Relaxed structures: Fm-3m Al(100) on F-43m BN(110)

6 cells of Al(100) on 5 of BN(110), with [01-3] along [1-11]; the film is strained by +1.5% and −4.3% in the plane and +1.8% along its normal. The learned potential PET-MAD placed the film on the substrate, for up to three pairs of terminations. DFT then relaxed up to 6 Å on each side of the interface, with the rest of the substrate held and the rest of the film rigid, and the same atoms of each slab alone.

The strained slab of Fm-3m Al(100) alone (Al36), relaxed in r2SCAN+rVV10:
36
Lattice="-5.1061 3.6106 0 -2.5531 -7.2211 0 0 0 24" pbc="T T F"
Al -2.775 -4.894 6.925
Al -6.605 -3.691 6.925
Al -4.052 -2.487 6.925
Al -1.499 -1.284 6.925
Al -5.328 -0.08 6.925
Al -2.775 1.123 6.925
Al -4.689 -4.293 8.962
Al -2.137 -3.09 8.962
Al -5.966 -1.886 8.962
Al -3.413 -0.682 8.962
Al -0.86 0.521 8.962
Al -4.689 1.725 8.962
Al -2.774 -4.895 11.009
Al -6.604 -3.691 11.009
Al -4.051 -2.488 11.009
Al -1.498 -1.284 11.009
Al -5.327 -0.081 11.009
Al -2.774 1.123 11.009
Al -4.688 -4.293 13.018
Al -2.135 -3.09 13.018
Al -5.965 -1.886 13.018
Al -3.412 -0.683 13.018
Al -0.859 0.521 13.018
Al -4.688 1.724 13.018
Al -2.777 -4.894 15.057
Al -6.606 -3.691 15.057
Al -4.053 -2.487 15.057
Al -1.5 -1.284 15.057
Al -5.33 -0.08 15.057
Al -2.777 1.123 15.057
Al -4.691 -4.293 17.112
Al -2.138 -3.09 17.112
Al -5.967 -1.886 17.112
Al -3.414 -0.683 17.112
Al -0.861 0.521 17.112
Al -4.691 1.725 17.112
